Relaxed structures: I-42d CuAlSe2(110) on Pnma YF3(010)

2 cells of CuAlSe2(110) on 3 of YF3(010), with [1-10] along [101]; the film is strained by −0.5% and −4.0% in the plane and +2.0% along its normal. The learned potential PET-MAD placed the film on the substrate, for up to three pairs of terminations. DFT then relaxed up to 6 Å on each side of the interface, with the rest of the substrate held and the rest of the film rigid, and the same atoms of each slab alone.

The interface (24 Al, 24 Cu, 108 F, 48 Se and 36 Y atoms), relaxed in r2SCAN+rVV10:
240
Lattice="4.3396 6.3697 0 -8.6792 6.3697 0 0 0 57.6" pbc="T T F"
F -0.599 1.006 6.728
F -1.571 4.191 6.728
F 2.769 4.191 6.728
F -4.939 7.376 6.728
F -0.599 7.376 6.728
F -1.571 10.561 6.728
Y -1.828 2.375 7.997
F -3.891 3.318 7.952
F 0.448 3.318 7.952
Y -4.68 5.559 7.995
Y -0.341 5.559 7.995
F -6.954 6.501 7.952
F -2.614 6.501 7.952
F 1.725 6.501 7.952
Y -6.168 8.745 7.997
Y -1.828 8.745 7.997
F -3.891 9.688 7.952
Y -4.68 11.929 7.995
F -0.55 1.052 9.312
F -1.62 4.237 9.314
F 2.72 4.237 9.314
F -4.889 7.422 9.312
F -0.55 7.422 9.312
F -1.62 10.607 9.314
F -2.689 2.14 10.147
F -3.819 5.327 10.147
F 0.52 5.327 10.147
F -7.028 8.51 10.147
F -2.689 8.51 10.147
F -3.819 11.697 10.147
Y 0.273 0.836 11.439
F -0.369 3.051 11.448
Y -2.446 4.021 11.439
Y 1.893 4.021 11.439
F -6.138 6.234 11.449
F -1.799 6.234 11.449
F 2.541 6.234 11.449
Y -4.067 7.206 11.439
Y 0.272 7.206 11.439
F -4.709 9.421 11.448
F -0.369 9.421 11.448
Y -2.447 10.391 11.439
F -2.68 2.127 12.727
F -3.829 5.311 12.727
F 0.511 5.311 12.727
F -7.02 8.496 12.727
F -2.68 8.496 12.727
F -3.829 11.681 12.727
F -0.511 1.058 13.59
F -1.659 4.243 13.59
F 2.68 4.243 13.59
F -4.85 7.428 13.59
F -0.511 7.428 13.59
F -1.659 10.613 13.59
Y -1.898 2.351 14.868
F -3.97 3.319 14.868
F 0.369 3.319 14.868
Y -4.611 5.535 14.868
Y -0.272 5.535 14.868
F -6.879 6.504 14.868
F -2.539 6.504 14.868
F 1.801 6.504 14.868
Y -6.238 8.72 14.868
Y -1.898 8.72 14.868
F -3.97 9.689 14.868
Y -4.611 11.905 14.868
F -0.511 1.058 16.145
F -1.659 4.243 16.145
F 2.68 4.243 16.145
F -4.85 7.428 16.145
F -0.511 7.428 16.145
F -1.659 10.613 16.145
F -2.68 2.127 17.008
F -3.829 5.311 17.008
F 0.511 5.311 17.008
F -7.02 8.496 17.008
F -2.68 8.496 17.008
F -3.829 11.681 17.008
Y 0.272 0.834 18.285
F -0.369 3.051 18.285
Y -2.441 4.019 18.285
Y 1.898 4.019 18.285
F -6.14 6.235 18.285
F -1.801 6.235 18.285
F 2.539 6.235 18.285
Y -4.068 7.204 18.285
Y 0.272 7.204 18.285
F -4.709 9.42 18.285
F -0.369 9.42 18.285
Y -2.441 10.389 18.285
F -2.68 2.127 19.562
F -3.829 5.311 19.562
F 0.511 5.311 19.562
F -7.02 8.496 19.562
F -2.68 8.496 19.562
F -3.829 11.681 19.562
F -0.511 1.058 20.425
F -1.659 4.243 20.425
F 2.68 4.243 20.425
F -4.85 7.428 20.425
F -0.511 7.428 20.425
F -1.659 10.613 20.425
Y -1.904 2.324 21.72
F -3.943 3.294 21.71
F 0.355 3.322 21.68
Y -0.297 5.535 21.703
Y -4.591 5.569 21.669
F -6.886 6.526 21.697
F -2.51 6.512 21.664
F 1.762 6.502 21.706
Y -6.258 8.73 21.728
Y -1.886 8.731 21.706
F -3.966 9.692 21.661
Y -4.607 11.876 21.695
F -0.561 0.983 22.982
F -1.624 4.156 23.049
F 2.673 4.228 23.024
F -4.861 7.466 22.97
F -1.546 10.643 22.957
F -0.541 7.396 23.051
F -3.694 5.355 23.699
F -2.702 8.622 23.786
F -3.745 11.614 23.758
F 1.443 2.203 23.864
F 0.469 5.287 23.855
F -2.63 2.047 23.986
F -6.22 6.559 25.019
Y 0.241 0.7 25.088
Y -2.554 3.999 25.146
Y -4.018 7.319 25.128
Y -2.087 10.592 25.117
Y 1.756 4.01 25.177
F 2.542 6.137 25.186
Y 0.234 7.077 25.232
F -0.241 9.245 25.177
F -1.891 6.179 25.285
F -5.171 9.186 25.307
F -0.442 2.984 25.358
F -4.417 5.158 25.932
F -2.793 8.902 26.19
F -3.659 11.591 26.192
F 0.469 5.256 26.421
F 1.798 8.198 26.705
F -4.557 7.405 27.281
Se -7.674 7.83 27.921
Se -0.941 7.665 28.067
Se -2.89 4.381 28.346
Se -5.378 10.672 28.275
Al 1.217 8.392 28.419
Al -5.427 8.283 28.478
Cu -3.423 12.021 28.84
Cu -0.9 5.562 28.967
Cu 0.285 1.752 30.2
Cu -1.915 8.259 30.185
Se -2.021 10.709 30.233
Al 2.358 5.079 30.304
Al -4.117 5.17 30.256
Se 2.341 7.465 30.298
Se -4.202 7.543 30.377
Se 0.187 4.188 30.466
Se -3.139 4.322 32.284
Se -7.429 7.483 32.309
Se -0.947 7.508 32.288
Cu 1.304 8.305 32.307
Se -5.245 10.716 32.315
Al -3.005 11.468 32.3
Al -0.909 5.12 32.357
Cu -5.223 8.348 32.376
Al 0.207 1.928 34.316
Se 0.164 4.308 34.319
Cu -4.109 5.122 34.327
Cu 2.4 5.122 34.327
Se -4.187 7.508 34.34
Se 2.323 7.508 34.34
Al -1.963 8.297 34.316
Se -2.005 10.678 34.319
Se -3.092 4.308 36.345
Cu -0.856 5.119 36.332
Se -7.442 7.506 36.324
Se -0.932 7.506 36.324
Al -5.218 8.297 36.347
Al 1.291 8.297 36.347
Se -5.261 10.678 36.345
Cu -3.025 11.489 36.332
Cu 0.23 1.937 38.348
Al -4.133 5.113 38.337
Al 2.377 5.113 38.337
Se -4.175 7.493 38.339
Se 2.334 7.493 38.339
Cu -1.94 8.307 38.348
Se 0.153 4.323 38.36
Se -2.017 10.692 38.36
Se -3.102 4.321 40.344
Se -5.272 10.691 40.344
Al -0.878 5.113 40.368
Se -7.431 7.493 40.366
Se -0.922 7.493 40.366
Cu -5.195 8.304 40.352
Cu 1.314 8.304 40.352
Al -3.048 11.482 40.368
Al 0.207 1.928 42.357
Se 0.164 4.308 42.36
Cu -4.109 5.122 42.368
Cu 2.4 5.122 42.368
Se -4.187 7.508 42.381
Se 2.323 7.508 42.381
Al -1.963 8.297 42.357
Se -2.005 10.678 42.36
Se -3.092 4.308 44.386
Cu -0.856 5.119 44.373
Se -7.442 7.506 44.365
Se -0.932 7.506 44.365
Al -5.218 8.297 44.388
Al 1.291 8.297 44.388
Se -5.261 10.678 44.386
Cu -3.025 11.489 44.373
Cu 0.238 1.957 46.399
Se 0.137 4.342 46.392
Al -4.139 5.088 46.372
Al 2.37 5.088 46.372
Se -4.172 7.478 46.396
Se 2.338 7.478 46.396
Cu -1.932 8.326 46.399
Se -2.033 10.712 46.392
Se -3.072 4.234 48.316
Se -5.242 10.604 48.316
Al -0.889 5.173 48.415
Se -7.333 7.554 48.38
Se -0.824 7.554 48.38
Al -3.059 11.543 48.415
Cu -4.916 8.146 48.639
Cu 1.593 8.146 48.639
Al -0.331 2.125 49.762
Cu -4.425 5.469 49.76
Cu 2.085 5.469 49.76
Al -2.501 8.495 49.762
Se 0.061 4.357 50.415
Se -2.108 10.726 50.415
Se -4.247 7.501 50.833
Se 2.262 7.501 50.833

The strained slab of I-42d CuAlSe2(110) alone (24 Al, 24 Cu and 48 Se atoms), relaxed in r2SCAN+rVV10:
96
Lattice="4.3396 6.3697 0 -8.6792 6.3697 0 0 0 36" pbc="T T F"
Se -7.543 7.478 6.506
Se -1.035 7.476 6.507
Se -3.219 4.322 6.917
Se -5.387 10.692 6.917
Cu -1.205 5.439 7.573
Al -5.791 8.462 7.589
Al 0.717 8.462 7.59
Cu -3.374 11.811 7.574
Cu 0.468 1.761 8.695
Cu -1.703 8.132 8.695
Al -4.165 5.148 8.923
Al 2.345 5.148 8.923
Se 0.154 4.218 9.026
Se -4.1 7.532 8.964
Se 2.409 7.532 8.964
Se -2.016 10.588 9.026
Se -7.462 7.463 10.947
Se -0.953 7.464 10.947
Cu -5.219 8.301 10.943
Cu 1.29 8.301 10.943
Se -3.154 4.319 10.954
Al -0.916 5.071 10.98
Se -5.324 10.689 10.954
Al -3.086 11.44 10.98
Al 0.173 1.909 12.964
Se 0.13 4.29 12.967
Cu -4.144 5.104 12.975
Cu 2.366 5.104 12.975
Se -4.221 7.489 12.988
Se 2.289 7.489 12.988
Al -1.997 8.279 12.964
Se -2.04 10.66 12.967
Se -3.126 4.29 14.993
Cu -0.89 5.101 14.98
Se -7.476 7.487 14.972
Se -0.966 7.487 14.972
Al -5.252 8.279 14.995
Al 1.257 8.279 14.995
Se -5.295 10.659 14.993
Cu -3.06 11.47 14.98
Cu 0.196 1.919 16.995
Se 0.119 4.304 17.008
Al -4.167 5.094 16.984
Al 2.342 5.094 16.984
Se -4.209 7.475 16.987
Se 2.3 7.475 16.987
Cu -1.974 8.289 16.995
Se -2.051 10.674 17.008
Se -3.136 4.303 18.992
Al -0.912 5.094 19.015
Se -7.465 7.474 19.014
Se -0.956 7.474 19.014
Cu -5.229 8.286 19
Cu 1.28 8.285 19
Se -5.306 10.672 18.992
Al -3.082 11.464 19.015
Al 0.173 1.909 21.005
Se 0.13 4.29 21.008
Cu -4.144 5.104 21.016
Cu 2.366 5.104 21.016
Se -4.221 7.489 21.029
Se 2.289 7.489 21.029
Al -1.997 8.279 21.005
Se -2.04 10.66 21.008
Se -3.126 4.29 23.034
Cu -0.89 5.101 23.02
Se -7.476 7.487 23.013
Se -0.966 7.487 23.013
Al -5.252 8.279 23.036
Al 1.257 8.279 23.036
Se -5.295 10.659 23.034
Cu -3.06 11.47 23.02
Cu 0.204 1.938 25.047
Se 0.103 4.324 25.04
Al -4.173 5.07 25.02
Al 2.336 5.07 25.02
Se -4.206 7.46 25.044
Se 2.304 7.46 25.044
Cu -1.966 8.308 25.047
Se -2.067 10.694 25.04
Se -3.106 4.215 26.963
Se -7.367 7.536 27.028
Se -0.858 7.536 27.028
Se -5.276 10.585 26.963
Al -0.923 5.155 27.063
Al -3.093 11.525 27.063
Cu -4.95 8.127 27.286
Cu 1.559 8.127 27.286
Al -0.365 2.107 28.409
Cu -4.459 5.451 28.407
Cu 2.051 5.451 28.407
Al -2.535 8.477 28.409
Se 0.027 4.338 29.063
Se -2.142 10.708 29.063
Se -4.282 7.482 29.48
Se 2.228 7.482 29.48
